Relaxed point defects in BiS2 (C2/m)

Each is one defect in a periodic cell, named by the atoms that it adds and removes. Nearby atoms may have rearranged, and its site needn't be the most stable one. Unless it was free, the lattice is the bulk crystal's, which may come from another functional.

One Bi vacancy (Bi15S32, charge +1), loosely relaxed in r2SCAN+rVV10:
47
Lattice="-7.9186 -6.0327 -0.0324 0.9394 -6.0327 9.0517 -6.9791 4.0218 9.0192" pbc="T T T"
S -6.943 -3.994 3.117
Bi -8.86 -5.984 3.447
S -4.43 -5.918 4.076
S -4.372 -2.036 4.247
S -10.415 -4.041 4.808
S -2.442 -1.952 4.889
Bi -5.91 -8.017 5.399
Bi -5.947 -4.054 5.541
Bi -5.992 0.013 5.548
S -7.86 -6.073 5.868
S -7.934 -1.996 5.852
S 0.149 -4.06 6.059
S -3.57 -4.075 7.489
Bi -9.515 -0.259 7.6
S -3.596 0.052 7.63
S -3.453 -8.065 7.67
Bi -1.76 -6.064 7.767
S -11.432 -1.938 7.785
Bi -9.676 -7.981 7.906
Bi -9.699 -3.915 8.075
S -6.214 -6.852 8.625
S -6.099 -2.04 8.567
S -6.684 1.157 8.649
S -6.2 -9.174 8.658
S -7.961 -2.102 9.449
S -7.913 -9.714 9.516
S -7.939 -6.312 9.519
S -8.131 2.211 9.596
Bi -4.592 -3.911 9.944
Bi -4.485 0.105 10.18
S -9.527 0.799 10.304
Bi -4.017 -7.913 10.367
S -2.509 -5.775 10.389
S -2.786 -2.118 10.41
S -10.474 -4.145 10.518
S -6.004 -6.085 12.141
S -14.011 -4.104 12.089
S -5.989 -2.025 12.169
Bi -7.943 -8.09 12.424
Bi -7.984 -4.041 12.363
Bi -7.888 -0.071 12.725
S -11.385 -6.098 13.192
S -3.475 -4.089 13.198
S -9.442 -5.998 13.791
S -9.528 -2.187 13.863
Bi -4.906 -2.104 14.561
S -6.976 -4.011 14.844

One Bi vacancy (Bi15S32, charge -1), relaxed in r2SCAN+rVV10:
47
Lattice="-7.9186 -6.0327 -0.0324 0.9394 -6.0327 9.0517 -6.9791 4.0218 9.0192" pbc="T T T"
S -6.919 -4.029 3.117
S -4.369 -6.01 4.162
S -4.258 -1.904 4.171
S -10.312 -4.17 4.815
S -2.332 -1.807 4.809
Bi -5.775 -8.196 5.397
Bi -5.758 -3.847 5.405
Bi -5.937 0.027 5.447
S 0.056 -3.98 5.906
S -7.865 -2.022 5.862
S -7.373 -6.065 6.528
S -3.391 -8.002 7.579
S -3.457 -4.083 7.551
S -11.413 -1.961 7.582
S -3.504 0.027 7.563
Bi -9.58 -8.099 7.914
Bi -9.617 -3.958 7.95
Bi -9.477 0.022 8.018
Bi -1.574 -6.032 8.185
S -6.541 -6.104 8.434
S -6.098 -10.101 8.569
S -6.119 -1.951 8.559
S -6.113 2.032 8.59
S -7.947 -9.891 9.482
S -7.975 -2.03 9.475
S -7.962 1.966 9.518
S -8.257 -6.007 9.571
Bi -4.496 -8.166 10.027
Bi -4.514 -3.943 10
Bi -12.547 -2.034 10.033
Bi -4.59 0.047 9.991
S -10.658 -8.12 10.372
S -10.646 -3.994 10.404
S -10.608 0.026 10.426
S -2.736 -6.017 10.492
S -6.038 -6.046 12.089
S -13.942 -3.936 12.149
S -6.002 -2.022 12.157
Bi -7.966 -8.265 12.524
Bi -7.958 -4 12.468
Bi -7.958 0.225 12.547
S -11.318 -6.162 13.142
S -3.398 -4.009 13.296
S -9.401 -6.054 13.844
S -9.417 -1.979 13.845
Bi -4.978 -2.073 14.572
S -6.955 -4.04 14.897

One Bi vacancy (Bi15S32, charge -3), relaxed in r2SCAN+rVV10:
47
Lattice="-7.9186 -6.0327 -0.0324 0.9394 -6.0327 9.0517 -6.9791 4.0218 9.0192" pbc="T T T"
S -6.896 -3.973 3.094
S -4.462 -6.044 4.188
S -4.39 -2.077 4.213
S -10.377 -4.22 4.742
S -2.445 -1.725 4.751
Bi -5.927 -0.037 5.427
Bi -6.046 -4.087 5.532
Bi -6.071 -7.926 5.555
S -7.928 -6.025 5.827
S -0.033 -3.987 5.944
S -7.919 -2.013 5.855
S -3.365 -7.998 7.635
S -3.378 -4.032 7.584
S -11.359 -2.006 7.567
S -3.44 0.024 7.598
Bi -9.456 -7.979 7.9
Bi -9.476 -4.06 7.941
Bi -9.472 0.011 8.046
Bi -1.558 -6.013 8.17
S -6.048 -10.06 8.579
S -6.034 -6.077 8.611
S -6.054 -2.021 8.553
S -6.08 1.974 8.584
S -7.92 -2.041 9.45
S -7.911 -9.888 9.469
S -7.918 -5.993 9.456
S -7.931 1.948 9.511
Bi -4.483 -4.026 9.999
Bi -12.487 -2.031 9.973
Bi -4.483 -8.038 10.094
Bi -4.492 0.012 10.082
S -10.559 -8.051 10.387
S -10.565 -4.031 10.402
S -10.579 -0.044 10.436
S -2.64 -6.018 10.546
S -6.065 -6.039 12.131
S -13.888 -4.087 12.12
S -6.082 -1.999 12.172
Bi -8.019 -8.315 12.492
Bi -7.995 -4.022 12.551
Bi -8.022 0.289 12.571
S -11.396 -5.973 13.232
S -3.468 -3.944 13.268
S -9.451 -6.117 13.858
S -9.509 -1.996 13.865
Bi -4.981 -1.961 14.542
S -6.937 -4.024 14.931

One Bi vacancy (Bi15S32, charge +2, atomic moments summing to 0.7 μB), loosely relaxed in r2SCAN+rVV10:
47
Lattice="-7.9186 -6.0327 -0.0324 0.9394 -6.0327 9.0517 -6.9791 4.0218 9.0192" pbc="T T T"
S -6.92 -3.987 3.122
Bi -8.846 -5.957 3.477
S -4.432 -5.967 4.119
S -4.368 -2.084 4.239
S -10.406 -4.009 4.796
S -2.451 -1.918 4.905
Bi -5.92 -8.05 5.437
Bi -5.963 -0.016 5.483
Bi -5.957 -4.072 5.56
S -7.922 -1.979 5.848
S -7.865 -6.082 5.897
S 0.125 -4.074 6.08
S -3.564 -4.093 7.508
Bi -9.496 -0.312 7.572
S -3.581 0.082 7.584
S -3.458 -8.074 7.674
Bi -1.784 -6.071 7.778
S -11.416 -1.982 7.762
Bi -9.662 -7.984 7.916
Bi -9.691 -3.947 8.073
S -6.208 -6.852 8.632
S -6.072 -2.032 8.568
S -6.691 1.265 8.601
S -6.207 -9.173 8.667
S -7.931 -2.041 9.431
S -7.927 -9.669 9.545
S -7.936 -6.315 9.527
S -8.113 2.19 9.653
Bi -4.565 -3.908 9.981
Bi -4.51 0.079 10.104
S -9.518 0.795 10.285
Bi -4.058 -7.906 10.357
S -2.521 -5.783 10.403
S -2.805 -2.058 10.42
S -10.466 -4.222 10.52
S -5.997 -6.064 12.097
S -14.009 -4.111 12.091
S -6.024 -2.004 12.161
Bi -7.932 -8.092 12.405
Bi -8.011 -4.047 12.398
Bi -7.906 -0.017 12.743
S -11.413 -6.087 13.167
S -3.46 -4.074 13.174
S -9.473 -6.019 13.775
S -9.525 -2.173 13.883
Bi -4.905 -2.105 14.548
S -6.963 -4.047 14.861

One Bi vacancy (Bi15S32, charge -2, atomic moments summing to 0.6 μB), loosely relaxed in r2SCAN+rVV10:
47
Lattice="-7.9186 -6.0327 -0.0324 0.9394 -6.0327 9.0517 -6.9791 4.0218 9.0192" pbc="T T T"
S -6.901 -3.943 3.049
S -4.465 -6.067 4.155
S -4.318 -1.953 4.206
S -10.376 -4.21 4.775
S -2.418 -1.836 4.774
Bi -6.061 -7.964 5.525
Bi -6.045 -4.077 5.457
Bi -5.95 0.036 5.512
S -7.887 -5.905 5.831
S -0.07 -3.97 5.911
S -7.897 -2.019 5.874
S -3.384 -8.005 7.61
S -3.381 -4.009 7.584
S -11.357 -2.01 7.556
S -3.418 0.009 7.602
Bi -9.485 -4.05 7.929
Bi -9.436 -8.02 8.059
Bi -1.578 -6.016 8.149
Bi -9.468 0.013 8.054
S -6.057 -10.055 8.547
S -6.059 -6.103 8.609
S -6.057 -2.018 8.558
S -6.089 1.96 8.566
S -7.902 -9.945 9.48
S -7.919 -5.983 9.495
S -7.919 -2.015 9.466
S -7.939 1.964 9.496
Bi -4.512 -8.047 10.039
Bi -4.509 -4.045 9.985
Bi -12.47 -2.038 9.965
Bi -4.519 0.024 10.043
S -10.586 -8.066 10.439
S -10.575 -4.029 10.399
S -10.592 -0.046 10.434
S -2.658 -6.011 10.519
S -13.929 -4.063 12.113
S -6.025 -6.056 12.164
S -6.052 -2.006 12.185
Bi -8.007 -8.281 12.529
Bi -7.995 -4.045 12.524
Bi -7.953 0.152 12.476
S -11.4 -5.983 13.256
S -3.472 -3.936 13.31
S -9.513 -2.017 13.83
S -9.456 -6.075 13.885
Bi -4.979 -1.959 14.589
S -6.958 -4.016 14.925

One S vacancy (Bi16S31, charge +2), relaxed in r2SCAN+rVV10:
47
Lattice="-7.9186 -6.0327 -0.0324 0.9394 -6.0327 9.0517 -6.9791 4.0218 9.0192" pbc="T T T"
S -6.99 -4.015 3.094
Bi -8.991 -6.033 3.426
S -4.466 -6.044 4.139
S -4.484 -2.026 4.139
S -10.521 -4.146 4.848
S -2.591 -1.895 4.896
Bi -5.945 -4.039 5.493
Bi -6.012 -0.003 5.472
Bi -5.983 -7.993 5.555
S -7.924 -6.033 5.826
S -7.928 -2.028 5.883
S -0.017 -3.989 5.969
S -11.265 -1.98 7.523
S -3.357 -8.021 7.599
S -3.315 -4.03 7.576
Bi -9.276 -3.841 8.038
Bi -9.315 -8.175 8.083
Bi -1.532 -6.096 8.107
Bi -9.451 0.07 8.054
S -6.018 -10.035 8.53
S -6.011 -6.061 8.515
S -5.969 -1.979 8.562
S -5.957 1.9 8.557
S -7.868 -5.959 9.423
S -7.843 -2.044 9.435
S -7.857 -9.926 9.48
S -7.824 1.975 9.46
Bi -4.489 -4.032 9.922
Bi -12.393 -2.053 9.9
Bi -4.483 -8.06 10.013
S -10.588 -4.113 10.339
S -10.611 -7.967 10.373
S -10.55 -0.028 10.434
S -2.626 -6.041 10.494
Bi -4.642 -0.008 10.485
S -13.97 -4.061 12.14
S -6.112 -6.103 12.154
S -6.085 -1.927 12.193
Bi -8.053 -4.046 12.424
Bi -8.022 -8.12 12.518
Bi -8.101 0.038 12.624
S -11.459 -6.031 13.219
S -3.565 -3.989 13.194
S -9.503 -6.002 13.785
S -9.526 -2.078 13.851
Bi -5.049 -2.035 14.627
S -6.977 -4.029 14.854

One S vacancy (Bi16S31, charge -2), loosely relaxed in r2SCAN+rVV10:
47
Lattice="-7.9186 -6.0327 -0.0324 0.9394 -6.0327 9.0517 -6.9791 4.0218 9.0192" pbc="T T T"
S -6.948 -4.121 3.161
Bi -8.92 -6.062 3.334
S -4.49 -2.201 4.199
S -10.432 -4.043 4.779
S -2.558 -1.999 4.818
Bi -5.847 -7.567 5.478
Bi -5.959 -0.111 5.455
Bi -5.934 -4.436 5.592
S -8.116 -6.087 5.883
S -7.967 -1.922 5.883
S 0.015 -4.005 5.976
S -3.39 -8.086 7.574
S -3.403 -3.999 7.564
S -11.277 -1.964 7.563
S -3.395 0.008 7.651
Bi -1.566 -6.027 7.853
Bi -9.46 -4.011 8.048
Bi -9.449 -8.039 8.059
Bi -9.419 -0.003 8.07
S -6.056 -6.057 8.495
S -6.068 -10.123 8.571
S -6.047 -1.945 8.591
S -6.027 1.997 8.575
S -7.896 -6.019 9.446
S -7.935 -10.115 9.469
S -7.903 -2.01 9.51
S -7.893 2.146 9.469
Bi -12.456 -2.014 9.948
Bi -4.451 -8.057 10.009
Bi -4.482 -4.038 9.979
Bi -4.503 0.009 10.064
S -2.652 -6.052 10.391
S -10.576 -8.074 10.458
S -10.548 -4.004 10.451
S -10.572 0.005 10.467
S -6.006 -6.071 12.112
S -13.876 -3.883 12.122
S -6.005 -1.99 12.186
Bi -7.958 -8.04 12.53
Bi -8.065 -3.896 12.601
Bi -8.101 -0.138 12.686
S -11.476 -5.883 13.244
S -3.511 -3.97 13.227
S -9.614 -2.065 13.695
S -9.522 -6.047 13.816
Bi -5.004 -1.912 14.599
S -6.894 -4.043 14.941

One S vacancy (Bi16S31, charge -4), loosely relaxed in r2SCAN+rVV10:
47
Lattice="-7.9186 -6.0327 -0.0324 0.9394 -6.0327 9.0517 -6.9791 4.0218 9.0192" pbc="T T T"
S -6.785 -4.048 3.04
Bi -8.96 -5.623 3.512
S -4.416 -1.945 4.126
S -4.432 -6.038 4.17
S -2.491 -2.025 4.783
Bi -5.779 0.197 5.424
Bi -6.004 -8.025 5.525
Bi -5.915 -3.934 5.548
S -7.798 -5.901 5.845
S -7.965 -2.129 5.846
S -0.032 -3.995 5.865
S -10.952 -5.416 6.632
S -11.282 -1.932 7.518
S -3.382 -7.941 7.558
S -3.495 -3.966 7.736
Bi -9.331 -3.838 7.914
Bi -9.412 0.116 8.002
Bi -10.008 -7.578 8.067
Bi -1.579 -5.771 8.078
S -6.005 1.895 8.502
S -6.056 -10.155 8.555
S -6.132 -6.097 8.613
S -6.05 -2.193 8.588
S -7.863 2.05 9.435
S -7.896 -9.966 9.499
S -8.002 -5.923 9.486
S -7.876 -1.767 9.492
Bi -4.318 -0.287 9.809
Bi -4.564 -8.092 9.901
Bi -12.391 -2.153 9.902
S -10.58 -4.137 10.313
S -10.565 -0.034 10.378
S -2.634 -6.108 10.489
Bi -4.459 -4.108 10.453
S -10.489 -8.252 10.767
S -6.034 -6.05 12.145
S -13.91 -4.045 12.128
S -6.139 -2.038 12.131
Bi -7.954 0.088 12.422
Bi -8.127 -8.532 12.49
Bi -8.017 -4.169 12.497
S -11.403 -5.982 13.229
S -3.548 -3.939 13.231
S -9.457 -6.236 13.82
S -9.468 -2.014 13.811
Bi -5.016 -2.043 14.472
S -7.006 -4.026 14.903

One S vacancy (Bi16S31, charge -1, atomic moments summing to 0.6 μB), relaxed in r2SCAN+rVV10:
47
Lattice="-7.9186 -6.0327 -0.0324 0.9394 -6.0327 9.0517 -6.9791 4.0218 9.0192" pbc="T T T"
S -6.947 -4.095 3.082
Bi -8.921 -6.047 3.373
S -4.473 -2.079 4.177
S -10.428 -4.045 4.806
S -2.542 -2.006 4.819
Bi -5.961 -7.901 5.423
Bi -5.905 -4.282 5.486
Bi -5.968 -0.068 5.498
S -8.01 -6.058 5.855
S 0.102 -3.851 5.905
S -7.868 -2.102 5.862
S -11.262 -1.982 7.545
S -3.39 -8.078 7.589
S -3.411 -3.985 7.579
S -3.388 0.016 7.631
Bi -1.604 -6.038 7.908
Bi -9.449 -8.041 8.094
Bi -9.455 -4.027 8.088
Bi -9.423 0.016 8.121
S -6.055 -10.061 8.542
S -6.066 -6.053 8.533
S -6.064 -1.984 8.593
S -6.054 1.98 8.551
S -7.915 -10.087 9.454
S -7.902 -6.027 9.493
S -7.907 -2 9.535
S -7.907 2.123 9.472
Bi -12.46 -2.011 9.902
Bi -4.494 -8.033 10.004
Bi -4.513 -4.032 9.978
Bi -4.513 0.002 10.026
S -2.656 -6.034 10.404
S -10.579 -8.065 10.472
S -10.586 -4 10.468
S -10.592 -0.009 10.483
S -13.882 -3.918 12.053
S -6.042 -6.043 12.157
S -6.018 -1.991 12.218
Bi -7.956 -8.029 12.517
Bi -8.09 -3.86 12.61
Bi -8.111 -0.096 12.601
S -11.442 -6.045 13.229
S -3.511 -4.008 13.259
S -9.577 -1.953 13.771
S -9.493 -6.02 13.852
Bi -4.985 -2.005 14.624
S -6.941 -4.049 14.956

One interstitial Bi atom (Bi17S32, charge +1), loosely relaxed in r2SCAN+rVV10:
49
Lattice="-7.9186 -6.0327 -0.0324 0.9394 -6.0327 9.0517 -6.9791 4.0218 9.0192" pbc="T T T"
S -6.949 -4.019 3.132
Bi -8.931 -6.034 3.412
S -4.414 -2.138 4.111
S -4.436 -6.083 4.295
S -10.398 -4.011 4.771
S -2.508 -1.999 4.812
Bi -5.857 0.021 5.245
Bi -5.988 -4.005 5.599
Bi -5.982 -7.912 5.807
S -7.834 -1.947 5.812
S -7.966 -5.979 5.876
S 0.004 -4 5.975
S -3.447 -0.023 7.384
S -3.356 -8.002 7.61
S -3.43 -4.039 7.682
S -11.343 -2.007 7.661
Bi -9.519 -8.033 8.026
Bi -9.452 -0.017 7.958
Bi -9.568 -4.088 8.055
Bi -1.555 -5.985 8.164
Bi -5.869 -0.076 8.54
S -6.011 -10.023 8.612
S -6.029 -6.113 8.568
S -6.329 -2.772 8.562
S -6.165 2.643 8.607
S -7.912 -6.077 9.427
S -7.877 -9.961 9.511
S -8.031 -2.132 9.548
S -7.927 2.106 9.56
Bi -4.469 -8.059 9.993
Bi -4.449 -4.102 10.164
Bi -12.302 -1.895 10.154
S -10.516 -8.06 10.466
S -10.567 -4.06 10.501
S -10.414 0.06 10.452
S -2.618 -6.061 10.576
Bi -12.206 -6.062 11.089
S -6.096 -5.985 11.998
S -13.893 -4.006 12.264
S -6.04 -2.049 12.278
Bi -7.947 -8.11 12.452
Bi -8.019 -4 12.608
Bi -7.987 0.028 12.561
S -3.464 -3.788 13.21
S -11.312 -5.948 13.738
S -9.48 -1.955 13.952
S -9.319 -6.118 14.073
Bi -5.076 -2.016 14.822
S -6.906 -4.066 14.97

One interstitial Bi atom (Bi17S32, charge +3), loosely relaxed in r2SCAN+rVV10:
49
Lattice="-7.9186 -6.0327 -0.0324 0.9394 -6.0327 9.0517 -6.9791 4.0218 9.0192" pbc="T T T"
S -6.958 -4.011 3.09
Bi -8.867 -6.07 3.398
S -4.512 -6.059 4.207
S -4.482 -2.018 4.167
S -10.358 -4.026 4.776
S -2.538 -2.001 4.785
Bi -6.005 -4.031 5.536
Bi -5.936 -0.048 5.544
Bi -5.989 -8.035 5.58
S -7.934 -6.032 5.841
S -7.9 -1.973 5.827
S -0.053 -4.042 5.865
S -11.421 -2.037 7.515
S -3.445 -0.019 7.51
S -3.405 -7.935 7.58
Bi -9.467 -8.182 7.751
S -3.386 -4.081 7.769
Bi -9.697 -4.039 7.79
Bi -9.581 0.1 7.936
Bi -1.439 -6.054 8.141
S -6.018 -10.061 8.504
S -5.96 -6.051 8.458
S -6.048 -1.973 8.477
S -6.085 1.969 8.589
S -7.889 -6.302 9.248
S -7.872 -9.955 9.406
S -7.92 -1.675 9.371
S -7.932 1.93 9.522
Bi -4.534 -8.116 9.966
Bi -12.423 -2.051 9.969
Bi -4.488 0.065 9.96
Bi -6.831 -4.025 10.202
S -10.32 -7.848 10.377
S -10.548 -4.037 10.356
Bi -3.776 -3.968 10.405
S -10.61 -0.02 10.397
S -2.475 -6.193 10.586
S -13.933 -4.066 12.143
S -6.114 -5.942 12.175
S -6.142 -2.084 12.224
Bi -7.92 -8.056 12.436
Bi -8.011 0.024 12.414
Bi -8.324 -3.983 13.034
S -11.494 -6.041 13.225
S -3.461 -3.949 13.314
S -9.596 -6.227 13.96
S -9.614 -1.802 13.996
Bi -5.025 -1.945 14.655
S -6.955 -4.043 15.155

One interstitial Bi atom (Bi17S32, charge +5), loosely relaxed in r2SCAN+rVV10:
49
Lattice="-7.9186 -6.0327 -0.0324 0.9394 -6.0327 9.0517 -6.9791 4.0218 9.0192" pbc="T T T"
S -6.954 -3.969 3.124
Bi -8.955 -5.933 3.531
S -4.042 -5.148 3.561
S -4.353 -1.842 4.292
S -10.442 -3.957 4.815
S -2.413 -1.999 4.889
Bi -5.933 -3.828 5.537
Bi -5.861 0.086 5.608
S 0.069 -3.971 5.923
S -7.932 -2.083 5.856
S -7.847 -5.946 5.961
Bi -6.157 -8.061 6.686
S -11.264 -2.054 7.441
S -3.419 -4.119 7.549
S -3.367 -0.012 7.521
Bi -9.352 -0.111 7.597
Bi -9.329 -4.112 7.781
S -3.396 -8.246 7.85
Bi -9.602 -8.167 8.012
Bi -1.533 -6.133 8.155
S -6.137 1.952 8.409
S -6.09 -2.117 8.498
S -6.142 -9.902 8.721
S -6.138 -6.261 8.762
S -7.955 -1.995 9.394
S -7.953 1.882 9.38
S -8.013 -10.131 9.54
S -8.028 -6.035 9.533
Bi -12.546 -2.189 9.693
Bi -4.606 -0.149 9.809
Bi -4.462 -4.022 9.964
S -10.662 -8.094 10.393
Bi -4.396 -8.016 10.395
S -10.672 -4.05 10.43
S -2.597 -6.001 10.552
S -10.556 -0.211 10.776
S -13.894 -3.837 11.97
S -5.942 -6.08 12.197
S -5.905 -1.943 12.196
Bi -7.734 -3.923 12.256
Bi -7.92 -7.995 12.413
Bi -7.725 0.136 12.432
Bi -11.523 -3.969 12.92
S -11.246 -6.557 13.158
S -3.529 -4.042 13.299
S -9.339 -1.847 13.553
S -9.368 -5.984 13.804
S -7.081 -4.007 14.805
Bi -5.079 -2.09 14.754

One interstitial Bi atom (Bi17S32, charge -1), loosely relaxed in r2SCAN+rVV10:
49
Lattice="-7.9186 -6.0327 -0.0324 0.9394 -6.0327 9.0517 -6.9791 4.0218 9.0192" pbc="T T T"
S -3.57 -3.543 1.533
S -6.834 -3.997 3.25
Bi -8.733 -5.966 3.466
S -4.397 -2.079 4.33
S -4.261 -5.907 4.602
S -10.356 -4.045 4.82
S -2.43 -1.992 4.866
Bi -5.959 -8.087 5.608
Bi -5.925 -0.006 5.621
S -7.852 -6.065 5.909
S 0.135 -4.054 5.871
Bi -5.905 -3.84 5.95
S -7.932 -1.968 5.945
S -11.416 -2.055 7.407
S -3.214 -4.074 7.525
S -3.333 -0.017 7.552
S -3.403 -7.976 7.651
Bi -9.437 -7.991 7.997
Bi -1.436 -6.079 8.003
Bi -9.589 -0.013 8.146
Bi -9.455 -4.006 8.239
S -5.908 -2.255 8.358
S -6.085 1.46 8.426
S -5.962 -5.916 8.454
S -6.175 -9.278 8.577
Bi -13.744 -1.887 8.714
S -7.781 -5.935 9.436
S -7.909 -9.905 9.537
S -7.841 1.757 9.461
Bi -4.458 -3.949 9.856
Bi -4.597 -0.321 9.891
S -8.819 -2.006 10.007
Bi -4.415 -7.724 10.161
S -10.5 -8.082 10.43
S -2.397 -5.933 10.464
S -10.567 -4.599 10.523
Bi -11.435 -2.059 10.883
S -6.058 -2.081 12.024
S -13.824 -4.011 12.123
S -5.98 -6.024 12.199
Bi -7.902 -8.106 12.526
Bi -7.953 -4.109 12.474
Bi -7.905 0.038 12.484
S -11.373 -6.019 13.201
S -3.396 -4.172 13.173
S -9.456 -6.072 13.891
S -9.242 -2.036 13.98
Bi -4.884 -2.088 14.413
S -6.925 -4.06 14.891

One interstitial Bi atom (Bi17S32, charge -3), loosely relaxed in r2SCAN+rVV10:
49
Lattice="-7.9186 -6.0327 -0.0324 0.9394 -6.0327 9.0517 -6.9791 4.0218 9.0192" pbc="T T T"
S -3.424 -3.517 1.479
S -6.885 -3.946 3.271
Bi -8.733 -6.038 3.418
S -4.421 -2.064 4.32
S -10.397 -4.091 4.756
S -2.437 -2.034 4.835
S -4.405 -5.941 4.889
Bi -6.013 -8.122 5.626
Bi -5.97 0.014 5.552
S -7.882 -6.062 5.882
S 0.04 -4.128 5.937
Bi -5.936 -3.825 5.947
S -7.991 -1.922 5.953
S -11.472 -2.024 7.31
S -3.36 -0.104 7.491
S -3.132 -4.024 7.593
S -3.467 -7.985 7.717
Bi -9.463 -4.027 8.009
Bi -9.614 0.018 7.965
Bi -9.445 -7.97 8.062
Bi -1.274 -6.063 8.067
S -5.825 -2.223 8.322
S -5.898 -5.927 8.399
S -5.997 1.565 8.368
S -6.219 -9.278 8.639
Bi -13.528 -1.842 8.942
S -7.726 -5.766 9.365
S -7.777 1.64 9.397
S -7.937 -9.922 9.615
S -8.649 -2.014 9.567
Bi -4.629 -0.282 9.847
Bi -4.451 -3.961 9.857
Bi -4.359 -7.761 10.205
S -10.417 -4.723 10.378
S -10.542 -8.064 10.476
S -2.402 -5.926 10.512
Bi -10.834 -2.149 11.047
S -6.108 -2.068 12.049
S -13.868 -4.074 12.145
S -6.042 -6.017 12.181
Bi -7.921 -8.09 12.512
Bi -8.122 -3.931 12.453
Bi -8.074 -0.157 12.528
S -11.441 -6.01 13.19
S -3.463 -4.121 13.181
S -9.516 -5.997 13.85
S -9.391 -2.099 14.307
Bi -4.988 -2.06 14.547
S -6.988 -4.019 14.892

One interstitial Bi atom (Bi17S32, charge +2, atomic moments summing to 0.7 μB), relaxed in r2SCAN+rVV10:
49
Lattice="-7.9186 -6.0327 -0.0324 0.9394 -6.0327 9.0517 -6.9791 4.0218 9.0192" pbc="T T T"
S -6.931 -4.031 3.147
Bi -8.943 -6.041 3.402
S -4.403 -2.174 4.11
S -4.436 -6.063 4.305
S -10.406 -4.047 4.783
S -2.51 -1.965 4.837
Bi -5.867 -0.018 5.154
Bi -5.992 -4.004 5.621
Bi -6.01 -7.893 5.785
S -7.85 -1.946 5.821
S -7.974 -5.992 5.876
S 0.005 -4.005 6.007
S -3.422 -0.025 7.485
S -3.38 -8.015 7.592
S -3.409 -4.024 7.697
S -11.353 -2.013 7.671
Bi -9.523 -0.016 7.978
Bi -9.483 -8.058 8.066
Bi -9.534 -4.056 8.095
Bi -1.566 -6.004 8.163
Bi -5.858 -0.045 8.45
S -6.01 -6.09 8.548
S -6.013 -10.037 8.635
S -6.297 -2.725 8.592
S -6.164 2.64 8.629
S -7.881 -6.059 9.429
S -7.877 -9.992 9.538
S -8.026 -2.098 9.549
S -7.934 2.071 9.559
Bi -4.491 -8.046 9.982
Bi -4.419 -4.111 10.176
Bi -12.31 -1.858 10.18
S -10.494 -8.053 10.519
S -10.426 0.078 10.461
S -2.613 -6.074 10.584
S -10.522 -4.033 10.558
Bi -12.158 -6.03 11.051
S -6.119 -5.999 11.957
S -13.885 -4.027 12.257
S -6.015 -2.005 12.28
Bi -7.955 -8.152 12.45
Bi -8.021 -3.961 12.569
Bi -7.979 0.043 12.602
S -3.468 -3.814 13.21
S -11.359 -5.975 13.628
S -9.365 -6.09 13.924
S -9.479 -1.976 13.963
Bi -5.118 -2.06 14.822
S -6.916 -4.092 14.951

One interstitial Bi atom (Bi17S32, charge +4, atomic moments summing to 0.7 μB), loosely relaxed in r2SCAN+rVV10:
49
Lattice="-7.9186 -6.0327 -0.0324 0.9394 -6.0327 9.0517 -6.9791 4.0218 9.0192" pbc="T T T"
S -6.95 -3.973 3.127
Bi -8.961 -5.937 3.513
S -4.074 -5.159 3.56
S -4.368 -1.857 4.266
S -10.431 -3.964 4.812
S -2.421 -2.017 4.85
Bi -5.963 -3.829 5.557
Bi -5.85 0.086 5.587
S -7.87 -5.912 5.933
S 0.032 -4.017 5.867
S -7.916 -2.052 5.857
Bi -6.329 -8.027 6.716
S -11.255 -2.034 7.466
S -3.349 -0.008 7.496
S -3.409 -4.108 7.582
Bi -9.342 -0.06 7.592
S -3.378 -8.214 7.809
Bi -9.361 -4.079 7.944
Bi -9.568 -8.163 8
Bi -1.537 -6.112 8.149
S -6.114 1.947 8.403
S -6.073 -2.149 8.517
S -6.096 -10.028 8.7
S -6.035 -6.119 8.758
S -7.932 -1.957 9.418
S -7.94 1.878 9.365
S -7.976 -10.125 9.537
S -7.944 -6.039 9.54
Bi -12.522 -2.189 9.731
Bi -4.542 -0.125 9.804
Bi -4.437 -3.994 10.023
Bi -4.417 -7.999 10.32
S -10.584 -8.056 10.392
S -10.634 -4.097 10.411
S -2.588 -6.03 10.555
S -10.575 -0.213 10.773
S -13.911 -3.88 11.928
S -5.944 -6.066 12.193
S -5.922 -1.991 12.19
Bi -7.802 -3.962 12.256
Bi -7.907 -8.017 12.415
Bi -7.748 0.09 12.385
S -11.275 -6.559 13.136
Bi -11.638 -3.975 13.09
S -3.516 -4.023 13.284
S -9.371 -1.857 13.542
S -9.392 -6.01 13.789
S -7.097 -4.023 14.807
Bi -5.089 -2.078 14.752

One interstitial S atom (Bi16S33, charge +2), loosely relaxed in r2SCAN+rVV10:
49
Lattice="-7.9186 -6.0327 -0.0324 0.9394 -6.0327 9.0517 -6.9791 4.0218 9.0192" pbc="T T T"
S -6.96 -4.048 3.067
Bi -8.857 -6.175 3.326
S -4.399 -6.096 4.181
S -4.446 -1.969 4.189
S -10.505 -4.094 4.511
S -2.51 -1.994 4.83
Bi -5.918 -4.061 5.46
Bi -5.888 -8.055 5.586
Bi -5.928 0 5.595
S -7.929 -6.032 5.826
S -7.896 -2.066 5.862
S -0.007 -3.977 5.952
Bi -9.651 -4.024 7.067
S -11.318 -1.953 7.546
S -3.395 -7.968 7.592
S -3.45 -0.023 7.575
S -3.524 -4.084 7.654
Bi -1.681 -2.144 7.952
Bi -9.456 0.105 8.022
Bi -1.547 -6.015 8.169
S -6.054 -10.152 8.596
S -6.134 -6.029 8.592
S -6.025 2.003 8.648
S -6.086 -1.902 8.677
S -7.907 -9.978 9.515
S -7.91 -6.392 9.533
S -7.888 2.057 9.549
S -7.871 -1.572 9.629
S -8.412 -4.137 9.659
Bi -12.412 -1.953 9.94
Bi -4.459 -8.037 10.013
Bi -4.486 -0.079 10.008
Bi -4.536 -4.035 10.118
S -10.572 -8.097 10.424
S -10.577 0.043 10.437
S -2.671 -6.039 10.551
S -10.221 -4.047 10.659
S -6.055 -6.033 12.232
S -13.872 -4.05 12.173
S -6.018 -1.974 12.258
Bi -7.903 -7.989 12.416
Bi -7.957 -0.022 12.506
Bi -8.003 -3.983 12.777
S -11.387 -6.005 13.265
S -3.648 -3.991 13.268
S -9.468 -6.116 13.945
S -9.492 -1.905 13.96
Bi -5.049 -1.911 14.707
S -6.909 -3.986 15.108
